Relaxed surfaces of CsO20Ba20 (Fmmm)

Miller indices refer to the conventional cell with roughly a = 5.4 Å, b = 29.2 Å, c = 27.2 Å. A slab's termination, or an adsorbate's site, needn't be the most stable one. Unless it was free, the lattice is the bulk crystal's, which may come from another functional.

A (010) slab (40 Ba, 2 Cs and 40 O atoms), relaxed in r2SCAN+rVV10:
82
Lattice="5.4298 0 0 0 27.1729 0 0 0 30.9663" pbc="T T F"
Cs 0 0 8.176
O 0 0 11.174
Ba 2.715 0 11.32
Ba 0 2.778 11.297
Ba 2.715 5.445 11.286
Ba 0 8.161 11.304
Ba 2.715 10.875 11.318
Ba 2.715 16.298 11.318
Ba 0 19.012 11.304
Ba 2.715 21.728 11.286
Ba 0 24.395 11.297
Ba 0 13.586 11.357
O 2.715 2.722 11.541
O 0 5.46 11.513
O 2.715 8.154 11.505
O 0 10.888 11.528
O 2.715 13.586 11.533
O 0 16.285 11.528
O 2.715 19.019 11.505
O 0 21.712 11.513
O 2.715 24.451 11.541
O 2.715 0 13.921
O 0 2.691 13.898
O 2.715 5.439 13.916
O 0 8.146 13.929
O 2.715 10.867 13.921
O 2.715 16.306 13.921
O 0 19.026 13.929
O 2.715 21.734 13.916
O 0 24.482 13.898
Ba 0 0 14.027
O 0 13.586 14.046
Ba 2.715 2.737 14.085
Ba 0 5.444 14.078
Ba 2.715 8.146 14.073
Ba 0 10.86 14.097
Ba 2.715 13.586 14.114
Ba 0 16.313 14.097
Ba 2.715 19.027 14.073
Ba 0 21.728 14.078
Ba 2.715 24.436 14.085
O 0 0 16.92
Ba 2.715 0 16.852
Ba 0 2.726 16.87
Ba 2.715 5.44 16.893
Ba 0 8.142 16.888
Ba 2.715 10.849 16.881
Ba 0 13.586 16.939
Ba 2.715 16.324 16.881
Ba 0 19.031 16.888
Ba 2.715 21.733 16.893
Ba 0 24.447 16.87
O 2.715 2.719 17.046
O 0 5.44 17.037
O 2.715 13.586 17.046
O 0 21.733 17.037
O 2.715 24.454 17.046
O 2.715 8.147 17.051
O 0 10.896 17.068
O 0 16.277 17.068
O 2.715 19.026 17.051
O 2.715 0 19.433
O 0 2.698 19.438
O 2.715 10.865 19.425
O 2.715 16.308 19.425
O 0 24.475 19.438
O 2.715 5.432 19.461
O 0 8.126 19.453
O 0 19.047 19.453
O 2.715 21.74 19.461
Ba 0 0 19.609
Ba 2.715 2.712 19.648
Ba 2.715 13.586 19.646
Ba 2.715 24.461 19.648
Ba 0 5.425 19.662
Ba 2.715 8.141 19.68
Ba 0 10.808 19.669
Ba 0 16.364 19.669
Ba 2.715 19.032 19.68
Ba 0 21.747 19.662
O 0 13.586 19.792
Cs 0 13.586 22.79

A (011) slab (40 Ba, 2 Cs and 40 O atoms), relaxed in r2SCAN+rVV10 with the first 58 atoms held:
82
Lattice="5.4298 0 0 0 19.9336 0 0 0 39.9454" pbc="T T F"
O 0 13.571 13.666
O 0 1.358 13.905
Ba 2.715 13.428 13.881
Ba 2.715 1.242 14.002
Cs 2.715 9.26 13.982
Ba 2.715 17.278 13.962
Ba 2.715 5.093 14.082
O 0 17.163 14.058
O 0 4.95 14.297
O 2.715 15.411 15.712
O 2.715 3.241 15.898
Ba 0 15.223 15.854
Ba 0 19.109 15.927
Ba 0 3.064 16.002
O 2.715 19.004 16.036
O 2.715 6.995 16.092
Ba 0 6.932 16.151
O 0 17.231 17.666
Ba 2.715 17.076 17.843
Ba 2.715 1.042 17.886
O 0 4.995 17.955
Ba 2.715 4.965 17.983
O 0 0.925 18.055
Ba 2.715 8.865 18.132
O 0 8.64 18.259
O 2.715 19.141 19.646
Ba 0 18.916 19.774
Ba 0 2.882 19.923
O 2.715 6.922 19.851
O 2.715 2.852 19.951
Ba 0 6.805 20.019
Ba 0 10.705 20.062
O 2.715 10.55 20.239
O 0 0.852 21.814
Ba 2.715 0.916 21.754
Ba 2.715 4.783 21.903
O 0 8.777 21.87
O 0 4.607 22.007
Ba 2.715 8.672 21.978
Ba 2.715 12.558 22.051
O 0 12.37 22.194
O 2.715 2.897 23.608
Ba 0 2.754 23.823
O 2.715 10.618 23.847
Ba 0 6.605 23.904
Ba 0 10.503 23.943
Cs 0 18.521 23.924
O 2.715 6.489 24
Ba 0 14.353 24.024
O 2.715 14.21 24.239
O 0 4.737 25.653
Ba 2.715 4.55 25.796
O 0 12.501 25.84
Ba 2.715 8.436 25.869
Ba 2.715 12.325 25.944
O 0 8.331 25.977
O 0 16.255 26.033
Ba 2.715 16.192 26.093
Ba 0 19.37 8.336
O 2.715 19.32 8.567
Ba 2.715 17.368 10.088
O 0 17.579 10.077
O 0 1.179 10.232
Ba 2.715 1.349 10.152
Ba 0 15.309 11.946
O 2.715 19.313 11.938
Ba 0 3.241 12.112
Ba 0 19.251 12.093
O 2.715 15.291 12.217
O 2.715 3.119 12.303
O 2.715 6.567 27.591
O 2.715 14.314 27.728
Ba 0 6.449 27.764
Ba 0 10.37 27.778
Ba 0 14.323 27.887
O 2.715 10.327 27.964
Ba 2.715 8.37 29.733
O 0 8.576 29.681
O 0 12.145 29.724
Ba 2.715 12.295 29.791
O 2.715 10.339 31.325
Ba 0 10.321 31.526

A (010) slab (20 Ba, 1 Cs and 20 O atoms), relaxed in r2SCAN+rVV10 with the first 10 atoms held:
41
Lattice="5.4298 0 0 -2.7149 13.5864 0 0 0 27.8793" pbc="T T F"
Ba 2.715 0 13.819
Ba 0 2.744 13.778
Ba 2.715 5.45 13.809
Ba 0 8.136 13.809
Ba 2.715 10.842 13.778
O 0 0 13.86
O 2.715 2.701 13.978
O 0 5.442 13.959
O 2.715 8.144 13.959
O 0 10.886 13.978
Ba 0 2.716 8.219
Ba 2.715 5.432 8.217
Ba 0 8.154 8.217
Ba 2.715 10.871 8.219
Ba 2.715 0 8.25
O 0 0 8.405
O 2.715 2.704 8.425
O 0 5.444 8.407
O 2.715 8.143 8.407
O 0 10.883 8.425
O 0 2.726 10.813
O 2.715 5.434 10.827
O 0 8.152 10.827
O 2.715 10.861 10.813
O 2.715 0 10.928
Ba 0 0 11.004
Ba 2.715 2.726 10.997
Ba 0 5.439 10.982
Ba 2.715 8.147 10.982
Ba 0 10.861 10.997
O 0 2.709 16.316
O 2.715 10.877 16.316
O 2.715 5.457 16.366
O 0 8.13 16.366
Ba 0 0 16.519
Ba 2.715 2.771 16.574
Ba 0 5.435 16.601
Ba 2.715 8.152 16.601
Ba 0 10.815 16.574
O 2.715 0 16.658
Cs 2.715 0 19.704

A (001) slab (20 Ba, 1 Cs and 20 O atoms), relaxed in r2SCAN+rVV10 with the first 8 atoms held:
41
Lattice="5.4298 0 0 -2.7149 14.5863 0 0 0 27.2994" pbc="T T F"
Ba 0 3.118 13.575
O 2.715 3.369 13.635
O 0 5.711 13.642
Ba 2.715 5.911 13.598
Ba 0 8.675 13.598
O 2.715 8.875 13.642
O 0 11.217 13.635
Ba 2.715 11.468 13.575
Ba 2.715 5.908 8.163
Ba 0 8.678 8.163
Ba 0 3.243 8.279
O 0 5.75 8.302
O 2.715 8.836 8.302
Ba 2.715 11.343 8.279
O 2.715 3.442 8.412
O 0 11.145 8.412
O 2.715 5.822 10.85
O 0 8.764 10.85
Ba 2.715 3.087 10.916
O 0 3.301 10.854
Ba 0 5.924 10.905
Ba 2.715 8.662 10.905
O 2.715 11.285 10.854
Ba 0 11.499 10.916
Ba 2.715 3.188 16.348
Ba 0 5.899 16.34
Ba 2.715 8.687 16.34
Ba 0 11.399 16.348
O 2.715 5.905 16.421
O 0 8.681 16.421
Cs 0 0 16.496
O 0 3.09 16.486
O 2.715 11.496 16.486
O 2.715 3.497 18.863
O 0 11.09 18.863
O 0 5.77 18.96
O 2.715 8.816 18.96
Ba 0 3.276 19.066
Ba 2.715 5.952 19.117
Ba 0 8.634 19.117
Ba 2.715 11.31 19.066

A (001) slab (20 Ba, 1 Cs and 20 O atoms), relaxed in r2SCAN+rVV10:
41
Lattice="5.4298 0 0 -2.7149 14.5863 0 0 0 27.2957" pbc="T T F"
Ba 0 5.923 8.134
Ba 2.715 8.664 8.134
Ba 2.715 3.25 8.284
O 2.715 5.769 8.299
O 0 8.817 8.299
Ba 0 11.336 8.284
O 0 3.467 8.378
O 2.715 11.119 8.378
Ba 0 3.147 10.879
O 2.715 3.347 10.858
O 0 5.803 10.868
Ba 2.715 5.951 10.909
Ba 0 8.635 10.909
O 2.715 8.783 10.868
O 0 11.239 10.858
Ba 2.715 11.439 10.879
Cs 0 0 13.648
O 0 3.214 13.648
Ba 2.715 3.179 13.648
O 2.715 5.776 13.648
Ba 0 5.869 13.648
Ba 2.715 8.717 13.648
O 0 8.81 13.648
Ba 0 11.407 13.648
O 2.715 11.372 13.648
Ba 0 3.147 16.417
O 2.715 3.347 16.437
O 0 5.803 16.427
Ba 2.715 5.951 16.387
Ba 0 8.635 16.387
O 2.715 8.783 16.427
O 0 11.239 16.437
Ba 2.715 11.439 16.417
O 0 3.467 18.917
O 2.715 11.119 18.917
Ba 2.715 3.25 19.011
O 2.715 5.769 18.997
O 0 8.817 18.997
Ba 0 11.336 19.011
Ba 0 5.923 19.161
Ba 2.715 8.664 19.161

A (012) slab (40 Ba, 2 Cs and 40 O atoms), relaxed in r2SCAN+rVV10 with the first 41 atoms held:
82
Lattice="5.4298 0 0 -2.7149 32.1812 0 0 0 30.9583" pbc="T T F"
O 0 7.647 12.805
Ba 2.715 7.394 12.857
Ba 0 13.637 13.002
O 2.715 13.675 12.984
O 2.715 26.451 13.038
Ba 0 26.591 12.981
O 2.715 0.421 13.136
Ba 0 0.643 13.059
Ba 2.715 24.051 14.146
O 0 24.274 14.069
O 0 11.02 14.221
Ba 2.715 11.057 14.203
Ba 0 30.285 14.223
O 2.715 30.425 14.167
Ba 0 17.3 14.348
O 2.715 17.047 14.4
Ba 0 8.621 15.338
O 2.715 8.542 15.375
O 0 14.922 15.383
Ba 2.715 27.724 15.416
Ba 2.715 1.741 15.489
Ba 2.715 14.759 15.507
O 0 27.591 15.487
O 0 1.539 15.65
O 2.715 25.401 16.49
Ba 0 25.199 16.61
O 0 31.6 16.644
Cs 2.715 5.736 16.681
O 2.715 12.053 16.718
Ba 0 12.253 16.674
Ba 2.715 31.4 16.689
Ba 2.715 18.454 16.753
O 0 18.252 16.873
O 0 9.933 17.713
Ba 2.715 9.731 17.874
Ba 0 15.929 17.947
O 2.715 16.062 17.876
Ba 0 28.894 17.856
Ba 0 2.851 18.025
O 2.715 2.93 17.988
O 2.715 28.732 17.98
Ba 2.715 30.372 8.278
O 0 30.253 8.462
Ba 0 27.921 9.311
Ba 0 14.739 9.404
O 2.715 28.127 9.38
O 2.715 14.631 9.726
Cs 0 18.732 10.253
Ba 2.715 25.436 10.473
Ba 2.715 12.344 10.583
O 0 12.549 10.621
O 2.715 31.44 10.628
Ba 0 31.617 10.594
O 0 25.343 10.67
O 0 16.097 11.605
Ba 0 9.836 11.675
Ba 0 23.083 11.725
O 2.715 23.319 11.722
O 0 29.175 11.689
Ba 2.715 16.063 11.846
Ba 2.715 29.089 11.815
O 2.715 9.731 11.939
O 0 0.553 18.987
Ba 2.715 13.43 19.093
Ba 2.715 26.38 19.076
O 0 26.616 19.119
Ba 2.715 0.487 19.152
O 0 13.36 19.218
O 2.715 19.224 19.168
Ba 0 19.462 19.185
O 0 17.198 20.232
O 0 30.032 20.228
Ba 0 10.884 20.303
O 2.715 11.105 20.288
Ba 2.715 30.116 20.315
Ba 2.715 17.093 20.423
O 2.715 27.816 21.208
Ba 0 27.723 21.394
O 2.715 14.405 21.512
Ba 0 14.591 21.593
O 0 12.259 22.424
Ba 2.715 12.144 22.625
